Relaxed crystal structures

DyRhO3 (Pnma), relaxed in r2SCAN:
{"group": "Pnma", "cell": {"a": 5.75, "b": 7.581, "c": 5.217}, "sites": [["Dy", "4c", 0.0838, 0.25, 0.4699], ["Rh", "4a", 0, 0, 0], ["O", "4c", 0.4494, 0.25, 0.6325], ["O", "8d", 0.1903, 0.5615, 0.6769]]}
